Relaxed point defects in YPd (Cmcm)

Each is one defect in a periodic cell, named by the atoms that it adds and removes. Nearby atoms may have rearranged, and its site needn't be the most stable one. Unless it was free, the lattice is the bulk crystal's, which may come from another functional.

One interstitial H atom (HPd4Y4), relaxed in r2SCAN with the lattice free:
9
Lattice="3.7183 0 4.4471 3.7183 -0.0002 -4.4471 -9.296 5.4132 -0.0002" pbc="T T T"
Pd -3.402 4.451 -3.342
Pd 1.855 0.806 -1.065
Y -1.845 3.847 -0.905
Y -0.011 1.489 1.105
Y 3.733 1.509 1.105
H -1.855 2.801 1.105
Pd -3.973 4.517 1.105
Y -1.845 3.848 3.115
Pd 1.855 0.806 3.275
